Relaxed structures from a DFT study of SiMe2(NMe2)2 adsorbed on bare rutile TiO2(110)

They can include metastable forms and reference structures, such as a clean host or a free molecule. Learned potentials proposed many of the starting structures, and made any amorphous part.

A slab (C6H30N2O78SiTi36), relaxed in r2SCAN+rVV10 with the first 54 atoms held:
153
Lattice="10.9719 0 0 3.3121 10.4601 0 0 0 31" pbc="T T F"
H 0.693 0.504 5
H 3.074 2.247 5
H 5.455 3.991 5
H 7.835 5.734 5
H 10.216 7.477 5
H 12.597 9.221 5
H 6.201 1.511 5.433
O 2.484 1.582 5.391
O 4.865 3.325 5.391
H 8.581 3.255 5.433
H 10.962 4.998 5.433
O 7.245 5.068 5.391
H 2.371 6.741 5.433
O 9.626 6.812 5.391
H 4.751 8.485 5.433
O 12.007 8.555 5.391
H 7.132 10.228 5.433
O 3.415 10.299 5.391
O 6.676 0.872 6.001
O 9.057 2.615 6.001
O 11.438 4.358 6.001
O 2.846 6.102 6.001
O 5.227 7.845 6.001
O 7.608 9.588 6.001
Ti 0 0 7.27
Ti 5.486 0 7.27
O 9.032 0.152 7.27
O 4.321 1.591 7.27
Ti 2.381 1.743 7.27
Ti 7.867 1.743 7.27
O 11.413 1.895 7.27
O 6.701 3.335 7.27
Ti 4.761 3.487 7.27
Ti 10.247 3.487 7.27
O 2.821 3.639 7.27
O 9.082 5.078 7.27
Ti 1.656 5.23 7.27
Ti 7.142 5.23 7.27
O 5.202 5.382 7.27
O 11.463 6.821 7.27
Ti 4.037 6.973 7.27
Ti 9.523 6.973 7.27
O 7.583 7.125 7.27
O 2.871 8.565 7.27
Ti 6.417 8.717 7.27
Ti 11.903 8.717 7.27
O 9.963 8.869 7.27
O 5.252 10.308 7.27
O 6.676 0.872 8.538
O 9.057 2.615 8.538
O 11.438 4.358 8.538
O 2.846 6.102 8.538
O 5.227 7.845 8.538
O 7.608 9.588 8.538
O 2.379 1.706 9.302
O 4.782 3.466 9.291
O 7.17 5.214 9.291
O 9.573 6.975 9.301
O 11.948 8.716 9.341
O 3.313 10.428 9.342
Ti 3.575 2.567 10.426
Ti 5.986 4.329 10.449
Ti 8.393 6.095 10.425
Ti 1.167 0.807 10.502
O 4.736 1.025 10.549
O 11.02 2.437 10.538
O 2.43 4.172 10.52
O 9.507 4.518 10.549
O 4.819 5.915 10.52
O 7.202 7.666 10.52
Ti 10.799 7.86 10.503
O 9.575 9.413 10.538
O 8.639 0.698 10.556
O 7.12 2.774 10.551
Ti 2.875 6.071 10.649
O 11.889 6.253 10.567
Ti 5.257 7.816 10.649
O 3.298 7.992 10.581
Ti 13.128 9.558 10.627
O 5.675 9.737 10.567
Ti 6.704 0.843 10.654
Ti 9.085 2.587 10.655
Ti 11.463 4.334 10.653
Ti 7.633 9.563 10.653
O 2.391 1.748 11.828
O 4.767 3.478 11.819
O 7.16 5.231 11.818
O 9.527 6.973 11.827
O 11.913 8.71 11.925
O 3.328 10.458 11.926
O 6.698 0.842 12.505
O 9.088 2.592 12.506
O 11.468 4.319 12.512
O 2.888 6.05 12.499
O 5.273 7.797 12.499
O 7.644 9.555 12.512
Ti 2.389 1.72 13.607
Ti 4.782 3.459 13.6
Ti 7.173 5.211 13.6
Ti 9.553 6.965 13.606
O 4.303 1.608 13.929
Ti 7.877 1.74 13.944
O 6.691 3.36 13.9
O 9.082 5.108 13.929
O 5.262 5.311 13.95
O 11.453 6.811 13.916
Ti 4.083 6.92 13.929
Ti 11.938 8.683 13.856
O 5.275 10.322 13.918
Ti 3.344 10.424 13.855
O 9.077 0.1 14.039
O 11.474 1.846 13.997
Ti 10.261 3.486 13.969
O 2.876 3.571 13.958
Ti 1.686 5.18 13.959
O 7.641 7.061 13.958
O 2.885 8.557 13.954
Ti 6.465 8.68 13.959
O 10.002 8.803 13.995
Ti 8.804 10.454 13.968
O 6.65 0.926 15.023
O 9.023 2.663 15.023
O 2.887 6.061 15.021
O 5.263 7.8 15.02
O 11.46 4.341 15.057
O 7.627 9.569 15.056
H 2.08 0.689 16.398
H 11.107 2.013 16.378
H 10.619 6.947 16.389
N 11.971 8.575 16.396
H 9.949 9.199 16.369
N 3.43 10.357 16.402
H 12.32 6.472 16.5
H 5.327 9.384 16.51
H 7.773 0.035 16.702
H 9.527 1.321 16.706
H 4.035 7.04 16.778
C 11.589 7.203 16.823
C 4.853 10.304 16.832
C 10.588 1.208 16.895
C 10.871 9.449 16.889
Si 13.506 9.029 17.246
C 3.61 7.567 17.622
H 11.472 7.154 17.914
H 4.932 10.401 17.923
H 10.783 1.316 17.967
H 10.709 9.293 17.959
H 3.023 6.859 18.212
H 4.427 7.915 18.258
H 9.085 0.067 18.986
C 13.041 9.651 18.954
H 12.541 8.845 19.499
H 13.955 9.882 19.508

A slab (C6H30N2O78SiTi36), relaxed in r2SCAN+rVV10 with the first 54 atoms held:
153
Lattice="10.9719 0 0 3.3121 10.4601 0 0 0 31" pbc="T T F"
H 0.693 0.504 5
H 3.074 2.247 5
H 5.455 3.991 5
H 7.835 5.734 5
H 10.216 7.477 5
H 12.597 9.221 5
H 6.201 1.511 5.433
O 2.484 1.582 5.391
O 4.865 3.325 5.391
H 8.581 3.255 5.433
H 10.962 4.998 5.433
O 7.245 5.068 5.391
H 2.371 6.741 5.433
O 9.626 6.812 5.391
H 4.751 8.485 5.433
O 12.007 8.555 5.391
H 7.132 10.228 5.433
O 3.415 10.299 5.391
O 6.676 0.872 6.001
O 9.057 2.615 6.001
O 11.438 4.358 6.001
O 2.846 6.102 6.001
O 5.227 7.845 6.001
O 7.608 9.588 6.001
Ti 0 0 7.27
Ti 5.486 0 7.27
O 9.032 0.152 7.27
O 4.321 1.591 7.27
Ti 2.381 1.743 7.27
Ti 7.867 1.743 7.27
O 11.413 1.895 7.27
O 6.701 3.335 7.27
Ti 4.761 3.487 7.27
Ti 10.247 3.487 7.27
O 2.821 3.639 7.27
O 9.082 5.078 7.27
Ti 1.656 5.23 7.27
Ti 7.142 5.23 7.27
O 5.202 5.382 7.27
O 11.463 6.821 7.27
Ti 4.037 6.973 7.27
Ti 9.523 6.973 7.27
O 7.583 7.125 7.27
O 2.871 8.565 7.27
Ti 6.417 8.717 7.27
Ti 11.903 8.717 7.27
O 9.963 8.869 7.27
O 5.252 10.308 7.27
O 6.676 0.872 8.538
O 9.057 2.615 8.538
O 11.438 4.358 8.538
O 2.846 6.102 8.538
O 5.227 7.845 8.538
O 7.608 9.588 8.538
O 2.385 1.72 9.316
O 4.775 3.469 9.3
O 7.164 5.219 9.301
O 9.545 6.963 9.3
O 11.938 8.715 9.31
O 3.336 10.45 9.327
Ti 10.763 7.824 10.448
Ti 1.214 0.831 10.528
Ti 3.587 2.568 10.46
O 2.43 4.179 10.546
Ti 5.979 4.322 10.452
O 4.813 5.922 10.541
Ti 8.373 6.071 10.462
O 7.196 7.665 10.543
O 9.577 9.41 10.541
Ti 13.151 9.572 10.506
O 8.644 0.696 10.554
O 4.738 1.027 10.559
O 11.021 2.439 10.558
O 7.118 2.774 10.551
O 9.502 4.52 10.553
O 11.884 6.259 10.555
O 3.293 8 10.567
O 5.674 9.743 10.57
Ti 6.704 0.844 10.669
Ti 9.085 2.588 10.668
Ti 11.468 4.331 10.676
Ti 2.874 6.073 10.675
Ti 5.256 7.816 10.673
Ti 7.637 9.557 10.675
O 4.774 3.489 11.827
O 7.157 5.225 11.835
O 9.542 6.968 11.837
O 11.913 8.699 11.841
O 2.397 1.74 11.86
O 3.327 10.448 11.899
O 6.697 0.854 12.514
O 9.071 2.617 12.515
O 11.458 4.346 12.524
O 2.868 6.078 12.524
O 5.25 7.823 12.52
O 7.635 9.56 12.521
Ti 4.779 3.47 13.615
Ti 7.157 5.227 13.625
Ti 9.545 6.964 13.627
Ti 11.923 8.708 13.634
Ti 2.394 1.731 13.676
Ti 3.316 10.453 13.764
O 9.053 0.104 13.914
O 4.337 1.621 13.895
O 6.692 3.37 13.945
Ti 7.873 1.743 13.975
O 11.46 1.854 13.97
Ti 10.256 3.486 13.983
O 2.88 3.588 13.969
O 9.071 5.109 13.956
Ti 1.676 5.222 14.007
O 5.255 5.331 13.955
O 11.451 6.846 13.964
Ti 4.066 6.95 13.987
O 7.638 7.076 13.96
O 2.848 8.578 13.961
Ti 6.441 8.707 13.991
O 10.01 8.815 13.969
O 5.243 10.328 13.961
Ti 8.822 10.448 13.994
O 6.685 0.878 15.06
O 9.069 2.603 15.05
O 11.453 4.341 15.07
O 2.874 6.083 15.069
O 5.265 7.813 15.054
O 7.621 9.592 15.068
H 2.96 1.301 15.797
H 11.905 9.505 16.244
H 1.783 2.597 16.285
H 2.885 8.134 16.383
C 2.537 1.892 16.639
H 8.652 0.755 16.668
N 13.822 10.208 16.799
H 10.667 3.093 16.93
C 12.362 10.238 16.923
H 3.391 2.476 17.014
C 3.299 8.838 17.105
H 4.384 8.767 17.053
H 6.737 9.907 17.358
N 2.014 1.004 17.634
Si 0.327 0.881 17.943
C 10.52 2.562 17.867
H 12.027 9.958 17.933
H 9.445 2.509 18.046
C 3.018 0.088 18.149
H 2.96 8.517 18.1
H 3.855 0.648 18.586
H 10.962 3.163 18.666
H 5.908 9.915 18.927
C 0.108 0.223 19.681
H 10.018 0.144 19.928
H 3.868 9.707 19.862
H 0.553 0.929 20.386

A slab (C6H30N2O78SiTi36), relaxed in r2SCAN+rVV10 with the first 54 atoms held:
153
Lattice="10.9719 0 0 3.3121 10.4601 0 0 0 31" pbc="T T F"
H 0.693 0.504 5
H 3.074 2.247 5
H 5.455 3.991 5
H 7.835 5.734 5
H 10.216 7.477 5
H 12.597 9.221 5
H 6.201 1.511 5.433
O 2.484 1.582 5.391
O 4.865 3.325 5.391
H 8.581 3.255 5.433
H 10.962 4.998 5.433
O 7.245 5.068 5.391
H 2.371 6.741 5.433
O 9.626 6.812 5.391
H 4.751 8.485 5.433
O 12.007 8.555 5.391
H 7.132 10.228 5.433
O 3.415 10.299 5.391
O 6.676 0.872 6.001
O 9.057 2.615 6.001
O 11.438 4.358 6.001
O 2.846 6.102 6.001
O 5.227 7.845 6.001
O 7.608 9.588 6.001
Ti 0 0 7.27
Ti 5.486 0 7.27
O 9.032 0.152 7.27
O 4.321 1.591 7.27
Ti 2.381 1.743 7.27
Ti 7.867 1.743 7.27
O 11.413 1.895 7.27
O 6.701 3.335 7.27
Ti 4.761 3.487 7.27
Ti 10.247 3.487 7.27
O 2.821 3.639 7.27
O 9.082 5.078 7.27
Ti 1.656 5.23 7.27
Ti 7.142 5.23 7.27
O 5.202 5.382 7.27
O 11.463 6.821 7.27
Ti 4.037 6.973 7.27
Ti 9.523 6.973 7.27
O 7.583 7.125 7.27
O 2.871 8.565 7.27
Ti 6.417 8.717 7.27
Ti 11.903 8.717 7.27
O 9.963 8.869 7.27
O 5.252 10.308 7.27
O 6.676 0.872 8.538
O 9.057 2.615 8.538
O 11.438 4.358 8.538
O 2.846 6.102 8.538
O 5.227 7.845 8.538
O 7.608 9.588 8.538
O 2.399 1.721 9.309
O 4.786 3.468 9.31
O 7.162 5.208 9.301
O 9.565 6.983 9.313
O 11.919 8.704 9.331
O 3.315 10.438 9.321
Ti 8.372 6.105 10.431
Ti 1.189 0.847 10.453
O 11.011 2.437 10.539
Ti 3.577 2.608 10.461
Ti 9.084 2.611 10.492
O 2.426 4.181 10.549
Ti 5.969 4.361 10.465
O 9.502 4.503 10.549
O 7.196 7.681 10.536
Ti 10.762 7.853 10.534
Ti 7.609 9.569 10.49
Ti 13.087 9.556 10.527
O 8.628 0.705 10.57
Ti 6.687 0.867 10.643
O 4.748 1.023 10.576
O 7.125 2.763 10.581
O 4.816 5.931 10.555
Ti 2.861 6.093 10.634
O 11.886 6.249 10.588
O 3.302 7.996 10.583
O 9.563 9.427 10.588
O 5.679 9.739 10.555
Ti 11.457 4.348 10.668
Ti 5.238 7.831 10.679
O 4.768 3.482 11.846
O 7.162 5.232 11.845
O 9.518 6.945 11.843
O 0.023 -0.001 11.868
O 2.392 1.731 11.861
O 11.923 8.724 11.902
O 9.129 2.618 12.518
O 2.886 6.073 12.547
O 7.555 9.559 12.522
O 11.465 4.321 12.561
O 5.255 7.825 12.575
O 6.693 0.871 12.652
Ti 2.395 1.726 13.642
Ti 4.793 3.462 13.622
Ti 7.167 5.22 13.625
Ti 9.543 6.947 13.623
Ti 8.06 1.849 13.715
Ti 8.64 10.326 13.701
Ti 3.344 10.433 13.65
Ti 11.884 8.731 13.802
O 6.712 3.317 13.931
O 11.453 6.848 13.922
O 9.951 8.857 13.863
O 9.068 0.157 13.999
O 4.349 1.588 13.974
O 11.471 1.848 14.02
Ti 10.336 3.52 14.048
O 2.884 3.565 13.996
O 9.084 5.108 13.969
Ti 1.708 5.214 13.965
O 5.263 5.306 13.999
Ti 4.042 6.936 13.986
O 7.62 7.064 13.992
O 2.858 8.602 14.003
O 5.236 10.322 14.004
Ti 6.376 8.648 14.063
O 9.045 2.644 15.035
O 7.653 9.575 15.048
O 11.481 4.393 15.122
O 2.875 6.062 15.079
O 5.212 7.805 15.136
O 6.858 0.781 15.82
H 5.201 1.986 16.114
H 10.654 6.808 16.105
H 9.45 8.151 16.12
N 11.501 8.746 16.173
H 6.786 2.818 16.253
H 10.02 0.905 16.426
C 6.222 1.919 16.485
C 10.407 7.794 16.508
H 12.884 7.202 16.58
H 13.598 8.807 16.594
C 12.716 8.235 16.875
Si 11.137 10.353 16.892
C 9.39 0.785 17.306
H 8.385 9.875 17.267
H 6.201 1.761 17.561
H 9.153 1.797 17.643
H 10.311 7.687 17.592
H 12.585 8.276 17.965
H 9.965 0.284 18.084
C 8.777 9.866 18.285
N 10.204 10.142 18.312
H 8.552 8.884 18.723
H 4.917 0.159 18.868
C 10.733 10.171 19.659
H 11.793 10.416 19.663
H 10.607 9.201 20.159
H 6.9 0.463 20.268

A slab (C6H30N2O78SiTi36), relaxed in r2SCAN+rVV10 with the first 54 atoms held:
153
Lattice="10.9719 0 0 3.3121 10.4601 0 0 0 31" pbc="T T F"
H 0.693 0.504 5
H 3.074 2.247 5
H 5.455 3.991 5
H 7.835 5.734 5
H 10.216 7.477 5
H 12.597 9.221 5
H 6.201 1.511 5.433
O 2.484 1.582 5.391
O 4.865 3.325 5.391
H 8.581 3.255 5.433
H 10.962 4.998 5.433
O 7.245 5.068 5.391
H 2.371 6.741 5.433
O 9.626 6.812 5.391
H 4.751 8.485 5.433
O 12.007 8.555 5.391
H 7.132 10.228 5.433
O 3.415 10.299 5.391
O 6.676 0.872 6.001
O 9.057 2.615 6.001
O 11.438 4.358 6.001
O 2.846 6.102 6.001
O 5.227 7.845 6.001
O 7.608 9.588 6.001
Ti 0 0 7.27
Ti 5.486 0 7.27
O 9.032 0.152 7.27
O 4.321 1.591 7.27
Ti 2.381 1.743 7.27
Ti 7.867 1.743 7.27
O 11.413 1.895 7.27
O 6.701 3.335 7.27
Ti 4.761 3.487 7.27
Ti 10.247 3.487 7.27
O 2.821 3.639 7.27
O 9.082 5.078 7.27
Ti 1.656 5.23 7.27
Ti 7.142 5.23 7.27
O 5.202 5.382 7.27
O 11.463 6.821 7.27
Ti 4.037 6.973 7.27
Ti 9.523 6.973 7.27
O 7.583 7.125 7.27
O 2.871 8.565 7.27
Ti 6.417 8.717 7.27
Ti 11.903 8.717 7.27
O 9.963 8.869 7.27
O 5.252 10.308 7.27
O 6.676 0.872 8.538
O 9.057 2.615 8.538
O 11.438 4.358 8.538
O 2.846 6.102 8.538
O 5.227 7.845 8.538
O 7.608 9.588 8.538
O 2.401 1.723 9.306
O 4.783 3.469 9.309
O 7.163 5.212 9.3
O 9.561 6.982 9.311
O 11.92 8.709 9.328
O 3.312 10.44 9.319
Ti 1.187 0.849 10.45
Ti 8.371 6.106 10.435
O 11.014 2.436 10.534
Ti 3.574 2.612 10.465
Ti 9.08 2.608 10.491
Ti 5.967 4.364 10.462
O 9.499 4.507 10.547
O 4.817 5.928 10.549
O 7.198 7.679 10.542
Ti 10.764 7.852 10.531
Ti 13.092 9.55 10.531
Ti 7.612 9.576 10.49
O 8.63 0.705 10.576
O 4.744 1.026 10.574
O 7.123 2.768 10.581
O 2.428 4.178 10.554
Ti 2.864 6.093 10.64
O 11.884 6.255 10.589
O 3.298 8 10.581
O 9.563 9.424 10.581
O 5.674 9.743 10.556
Ti 6.69 0.868 10.654
Ti 11.453 4.35 10.673
Ti 5.245 7.835 10.684
O 4.77 3.483 11.842
O 7.161 5.231 11.841
O 9.521 6.948 11.84
O 0.024 0.002 11.864
O 2.389 1.731 11.856
O 11.92 8.724 11.897
O 9.127 2.62 12.517
O 2.886 6.074 12.545
O 7.556 9.564 12.521
O 6.692 0.872 12.642
O 11.463 4.323 12.559
O 5.254 7.827 12.573
Ti 2.393 1.726 13.641
Ti 4.792 3.465 13.621
Ti 7.169 5.222 13.625
Ti 9.54 6.951 13.622
Ti 3.342 10.438 13.649
Ti 8.06 1.851 13.718
Ti 8.639 10.328 13.706
Ti 11.884 8.729 13.803
O 6.711 3.315 13.93
O 11.455 6.848 13.922
O 9.95 8.864 13.861
O 9.064 0.16 13.998
O 4.351 1.589 13.974
O 11.469 1.852 14.019
Ti 10.334 3.523 14.049
O 2.883 3.569 13.994
O 9.085 5.109 13.971
Ti 1.707 5.216 13.968
O 5.261 5.308 13.998
Ti 4.042 6.938 13.988
O 7.617 7.068 13.992
O 2.858 8.603 14.002
O 5.235 10.32 14.004
Ti 6.375 8.651 14.066
O 9.043 2.645 15.036
O 11.481 4.395 15.122
O 2.875 6.063 15.08
O 5.212 7.806 15.137
O 7.652 9.577 15.051
O 6.858 0.785 15.818
H 5.208 1.999 16.103
H 10.643 6.812 16.101
H 9.444 8.159 16.116
N 11.498 8.747 16.17
H 6.797 2.82 16.26
H 10.025 0.9 16.411
C 6.224 1.923 16.483
C 10.399 7.798 16.503
H 12.873 7.196 16.581
H 13.594 8.799 16.593
C 12.71 8.231 16.873
Si 11.14 10.356 16.888
C 9.398 0.784 17.294
H 8.392 9.867 17.275
H 6.192 1.759 17.557
H 9.166 1.797 17.63
H 10.303 7.692 17.588
H 12.578 8.274 17.963
H 9.974 0.28 18.07
C 8.787 9.87 18.292
N 10.214 10.15 18.312
H 8.566 8.893 18.742
H 4.927 0.169 18.868
C 10.743 10.208 19.659
H 11.804 10.452 19.657
H 10.616 9.249 20.178
H 6.911 0.512 20.252
